Relaxed crystal structures

TiMnFe (Cmcm), relaxed in PBE:
{"group": "Cmcm", "cell": {"a": 4.611, "b": 8.267, "c": 7.847}, "sites": [["Ti", "8f", 0, 0.3353, 0.0655], ["Fe", "4a", 0, 0, 0], ["Fe", "4c", 0, 0.8276, 0.25], ["Mn", "8g", 0.2577, 0.0858, 0.25]]}

TiCrMn (P4122), relaxed in PBE:
{"group": "P4_122", "cell": {"a": 4.796, "c": 6.799}, "sites": [["Ti", "4c", 0.2482, 0.2482, 0.375], ["Mn", "4a", 0, 0.2527, 0], ["Cr", "4b", 0.5, 0.2501, 0]]}
